Relaxed structures: Ag3SO4F

A uniaxial stress strained Ag3SO4F along [110]. Positive strain is tensile. Indices refer to the conventional cell of the ordered crystal (P-43m). The atoms and the rest of the lattice relaxed, so that the only stress is the imposed one.

Ag3SO4F (P-43m), relaxed in HSE06 (our DFT code):
{"group": "P-43m", "cell": {"a": 5.056}, "sites": [["Ag", "3c", 0, 0.5, 0.5], ["F", "1b", 0.5, 0.5, 0.5], ["O", "4e", 0.1689, 0.1689, 0.1689], ["S", "1a", 0, 0, 0]]}

Ag3SO4F (P-43m), relaxed in TM (VASP):
{"group": "P-43m", "cell": {"a": 4.968}, "sites": [["Ag", "3c", 0, 0.5, 0.5], ["F", "1b", 0.5, 0.5, 0.5], ["O", "4e", 0.1735, 0.1735, 0.1735], ["S", "1a", 0, 0, 0]]}

Ag3SO4F (P-43m), relaxed in LDA (CP2K):
{"group": "P-43m", "cell": {"a": 4.889}, "sites": [["Ag", "3c", 0, 0.5, 0.5], ["F", "1b", 0.5, 0.5, 0.5], ["O", "4e", 0.1763, 0.1763, 0.1763], ["S", "1a", 0, 0, 0]]}

Ag3SO4F (P-43m), -1% uniaxial strain along [110], relaxed in HSE06 (our DFT code):
{"group": "Cmm2", "cell": {"a": 7.08, "b": 7.169, "c": 5.09}, "sites": [["Ag", "2b", 0, 0.5, 0.0001], ["Ag", "4c", 0.25, 0.25, 0.5017], ["F", "2b", 0, 0.5, 0.4958], ["O", "4d", 0.1703, 0, 0.8321], ["O", "4e", 0, 0.1684, 0.168], ["S", "2a", 0, 0, 0.0006]]}

Ag3SO4F (P-43m), -1% uniaxial strain along [110], relaxed in PBEsol (our DFT code):
{"group": "Cmm2", "cell": {"a": 6.949, "b": 7.066, "c": 4.979}, "sites": [["Ag", "2b", 0, 0.5, 0.9971], ["Ag", "4c", 0.25, 0.25, 0.5039], ["F", "2b", 0, 0.5, 0.492], ["O", "4d", 0.1753, 0, 0.8269], ["O", "4e", 0, 0.1729, 0.1739], ["S", "2a", 0, 0, 0.0015]]}

Ag3SO4F (P-43m), -1% uniaxial strain along [110], relaxed in r2SCAN (our DFT code):
{"group": "Cmm2", "cell": {"a": 6.993, "b": 7.083, "c": 5.027}, "sites": [["Ag", "2b", 0, 0.5, 0.9995], ["Ag", "4c", 0.25, 0.25, 0.5024], ["F", "2b", 0, 0.5, 0.4956], ["O", "4d", 0.1731, 0, 0.829], ["O", "4e", 0, 0.1712, 0.1708], ["S", "2a", 0, 0, 0.0006]]}

Ag3SO4F (P-43m), -1% uniaxial strain along [110], relaxed in r2SCAN+D4 (our DFT code):
{"group": "Cmm2", "cell": {"a": 6.961, "b": 7.05, "c": 5.003}, "sites": [["Ag", "2b", 0, 0.5, 0.9997], ["Ag", "4c", 0.25, 0.25, 0.5025], ["F", "2b", 0, 0.5, 0.4956], ["O", "4d", 0.1737, 0, 0.8283], ["O", "4e", 0, 0.1719, 0.1713], ["S", "2a", 0, 0, 0.0005]]}

Ag3SO4F (P-43m), -1% uniaxial strain along [110], relaxed in TM (VASP):
{"group": "Cmm2", "cell": {"a": 6.955, "b": 7.047, "c": 4.998}, "sites": [["Ag", "2b", 0, 0.5, 0.9996], ["Ag", "4c", 0.25, 0.25, 0.5028], ["F", "2b", 0, 0.5, 0.4956], ["O", "4d", 0.1748, 0, 0.8269], ["O", "4e", 0, 0.173, 0.1724], ["S", "2a", 0, 0, 0.0005]]}

Ag3SO4F (P-43m), -1% uniaxial strain along [110], relaxed in LDA (CP2K):
{"group": "Cmm2", "cell": {"a": 6.846, "b": 6.958, "c": 4.906}, "sites": [["Ag", "2b", 0, 0.5, 0.9972], ["Ag", "4c", 0.25, 0.25, 0.5041], ["F", "2b", 0, 0.5, 0.4919], ["O", "4d", 0.1776, 0, 0.8244], ["O", "4e", 0, 0.1754, 0.1762], ["S", "2a", 0, 0, 0.0016]]}

Ag3SO4F (P-43m), -2% uniaxial strain along [110], relaxed in HSE06 (our DFT code):
{"group": "Cmm2", "cell": {"a": 7.009, "b": 7.188, "c": 5.124}, "sites": [["Ag", "2b", 0, 0.5, 0.0006], ["Ag", "4c", 0.25, 0.25, 0.5034], ["F", "2b", 0, 0.5, 0.4914], ["O", "4d", 0.1718, 0, 0.8329], ["O", "4e", 0, 0.1679, 0.1672], ["S", "2a", 0, 0, 0.0011]]}

Ag3SO4F (P-43m), -2% uniaxial strain along [110], relaxed in PBEsol (our DFT code):
{"group": "Cmm2", "cell": {"a": 6.879, "b": 7.1, "c": 5.005}, "sites": [["Ag", "2b", 0, 0.5, 0.9955], ["Ag", "4c", 0.25, 0.25, 0.5071], ["F", "2b", 0, 0.5, 0.4856], ["O", "4d", 0.1767, 0, 0.8276], ["O", "4e", 0, 0.1722, 0.1734], ["S", "2a", 0, 0, 0.0027]]}

Ag3SO4F (P-43m), -2% uniaxial strain along [110], relaxed in r2SCAN (our DFT code):
{"group": "Cmm2", "cell": {"a": 6.922, "b": 7.102, "c": 5.06}, "sites": [["Ag", "2b", 0, 0.5, 0.9999], ["Ag", "4c", 0.25, 0.25, 0.5045], ["F", "2b", 0, 0.5, 0.4913], ["O", "4d", 0.1745, 0, 0.8297], ["O", "4e", 0, 0.1708, 0.1698], ["S", "2a", 0, 0, 0.0011]]}

Ag3SO4F (P-43m), -2% uniaxial strain along [110], relaxed in r2SCAN+D4 (our DFT code):
{"group": "Cmm2", "cell": {"a": 6.89, "b": 7.072, "c": 5.034}, "sites": [["Ag", "2b", 0, 0.5, 0.9998], ["Ag", "4c", 0.25, 0.25, 0.5048], ["F", "2b", 0, 0.5, 0.4911], ["O", "4d", 0.1751, 0, 0.8289], ["O", "4e", 0, 0.1714, 0.1704], ["S", "2a", 0, 0, 0.001]]}

Ag3SO4F (P-43m), -2% uniaxial strain along [110], relaxed in TM (VASP):
{"group": "Cmm2", "cell": {"a": 6.885, "b": 7.073, "c": 5.025}, "sites": [["Ag", "2b", 0, 0.5, 0.9996], ["Ag", "4c", 0.25, 0.25, 0.5054], ["F", "2b", 0, 0.5, 0.4912], ["O", "4d", 0.1761, 0, 0.8272], ["O", "4e", 0, 0.1724, 0.1714], ["S", "2a", 0, 0, 0.0011]]}

Ag3SO4F (P-43m), -2% uniaxial strain along [110], relaxed in LDA (CP2K):
{"group": "Cmm2", "cell": {"a": 6.776, "b": 6.987, "c": 4.934}, "sites": [["Ag", "2b", 0, 0.5, 0.9964], ["Ag", "4c", 0.25, 0.25, 0.5071], ["F", "2b", 0, 0.5, 0.4861], ["O", "4d", 0.1789, 0, 0.8249], ["O", "4e", 0, 0.1747, 0.1754], ["S", "2a", 0, 0, 0.0025]]}

Ag3SO4F (P-43m), -3% uniaxial strain along [110], relaxed in HSE06 (our DFT code):
{"group": "Cmm2", "cell": {"a": 6.937, "b": 7.206, "c": 5.158}, "sites": [["Ag", "2b", 0, 0.5, 0.0018], ["Ag", "4c", 0.25, 0.25, 0.505], ["F", "2b", 0, 0.5, 0.487], ["O", "4d", 0.1732, 0, 0.8336], ["O", "4e", 0, 0.1675, 0.1662], ["S", "2a", 0, 0, 0.0015]]}

Ag3SO4F (P-43m), -3% uniaxial strain along [110], relaxed in PBEsol (our DFT code):
{"group": "Cmm2", "cell": {"a": 6.809, "b": 7.126, "c": 5.035}, "sites": [["Ag", "2b", 0, 0.5, 0.995], ["Ag", "4c", 0.25, 0.25, 0.5098], ["F", "2b", 0, 0.5, 0.4801], ["O", "4d", 0.178, 0, 0.8282], ["O", "4e", 0, 0.1715, 0.1727], ["S", "2a", 0, 0, 0.0036]]}

Ag3SO4F (P-43m), -3% uniaxial strain along [110], relaxed in r2SCAN (our DFT code):
{"group": "Cmm2", "cell": {"a": 6.852, "b": 7.122, "c": 5.093}, "sites": [["Ag", "2b", 0, 0.5, 0.0008], ["Ag", "4c", 0.25, 0.25, 0.5065], ["F", "2b", 0, 0.5, 0.487], ["O", "4d", 0.1759, 0, 0.8302], ["O", "4e", 0, 0.1703, 0.1687], ["S", "2a", 0, 0, 0.0015]]}

Ag3SO4F (P-43m), -3% uniaxial strain along [110], relaxed in r2SCAN+D4 (our DFT code):
{"group": "Cmm2", "cell": {"a": 6.82, "b": 7.092, "c": 5.068}, "sites": [["Ag", "2b", 0, 0.5, 0.0009], ["Ag", "4c", 0.25, 0.25, 0.5072], ["F", "2b", 0, 0.5, 0.4867], ["O", "4d", 0.1765, 0, 0.8292], ["O", "4e", 0, 0.1708, 0.1692], ["S", "2a", 0, 0, 0.0013]]}

Ag3SO4F (P-43m), -3% uniaxial strain along [110], relaxed in TM (VASP):
{"group": "Cmm2", "cell": {"a": 6.815, "b": 7.098, "c": 5.055}, "sites": [["Ag", "2b", 0, 0.5, 0.0002], ["Ag", "4c", 0.25, 0.25, 0.5079], ["F", "2b", 0, 0.5, 0.4872], ["O", "4d", 0.1774, 0, 0.8274], ["O", "4e", 0, 0.1719, 0.1703], ["S", "2a", 0, 0, 0.0014]]}

Ag3SO4F (P-43m), -3% uniaxial strain along [110], relaxed in LDA (CP2K):
{"group": "Cmm2", "cell": {"a": 6.707, "b": 7.013, "c": 4.961}, "sites": [["Ag", "2b", 0, 0.5, 0.996], ["Ag", "4c", 0.25, 0.25, 0.5098], ["F", "2b", 0, 0.5, 0.4808], ["O", "4d", 0.1802, 0, 0.8254], ["O", "4e", 0, 0.1741, 0.1748], ["S", "2a", 0, 0, 0.0034]]}

Ag3SO4F (P-43m), -3% uniaxial strain along [110], other dimensions held, relaxed in HSE06 (our DFT code):
{"group": "Cmm2", "cell": {"a": 6.937, "b": 7.152, "c": 5.057}, "sites": [["Ag", "2b", 0, 0.5, 0.0005], ["Ag", "4c", 0.25, 0.25, 0.5046], ["F", "2b", 0, 0.5, 0.4901], ["O", "4d", 0.1732, 0, 0.8308], ["O", "4e", 0, 0.1687, 0.1688], ["S", "2a", 0, 0, 0.0012]]}

Ag3SO4F (P-43m), -3% uniaxial strain along [110], other dimensions held, relaxed in PBEsol (our DFT code):
{"group": "Cmm2", "cell": {"a": 6.809, "b": 7.019, "c": 4.964}, "sites": [["Ag", "2b", 0, 0.5, 0.9963], ["Ag", "4c", 0.25, 0.25, 0.507], ["F", "2b", 0, 0.5, 0.4865], ["O", "4d", 0.178, 0, 0.8261], ["O", "4e", 0, 0.1738, 0.1743], ["S", "2a", 0, 0, 0.0024]]}

Ag3SO4F (P-43m), -3% uniaxial strain along [110], other dimensions held, relaxed in r2SCAN (our DFT code):
{"group": "Cmm2", "cell": {"a": 6.852, "b": 7.064, "c": 4.995}, "sites": [["Ag", "2b", 0, 0.5, 0.9999], ["Ag", "4c", 0.25, 0.25, 0.5055], ["F", "2b", 0, 0.5, 0.49], ["O", "4d", 0.1758, 0, 0.8276], ["O", "4e", 0, 0.1715, 0.1713], ["S", "2a", 0, 0, 0.0012]]}

Ag3SO4F (P-43m), -3% uniaxial strain along [110], other dimensions held, relaxed in r2SCAN+D4 (our DFT code):
{"group": "Cmm2", "cell": {"a": 6.82, "b": 7.031, "c": 4.972}, "sites": [["Ag", "2b", 0, 0.5, 0.9999], ["Ag", "4c", 0.25, 0.25, 0.5057], ["F", "2b", 0, 0.5, 0.4901], ["O", "4d", 0.1764, 0, 0.8269], ["O", "4e", 0, 0.1722, 0.1719], ["S", "2a", 0, 0, 0.0011]]}

Ag3SO4F (P-43m), -3% uniaxial strain along [110], other dimensions held, relaxed in TM (VASP):
{"group": "Cmm2", "cell": {"a": 6.815, "b": 7.025, "c": 4.968}, "sites": [["Ag", "2b", 0, 0.5, 0.9996], ["Ag", "4c", 0.25, 0.25, 0.5062], ["F", "2b", 0, 0.5, 0.4905], ["O", "4d", 0.1774, 0, 0.8254], ["O", "4e", 0, 0.1733, 0.1727], ["S", "2a", 0, 0, 0.0011]]}

Ag3SO4F (P-43m), -3% uniaxial strain along [110], other dimensions held, relaxed in LDA (CP2K):
{"group": "Cmm2", "cell": {"a": 6.707, "b": 6.915, "c": 4.889}, "sites": [["Ag", "2b", 0, 0.5, 0.9972], ["Ag", "4c", 0.25, 0.25, 0.507], ["F", "2b", 0, 0.5, 0.487], ["O", "4d", 0.1802, 0, 0.8234], ["O", "4e", 0, 0.1761, 0.1763], ["S", "2a", 0, 0, 0.0023]]}
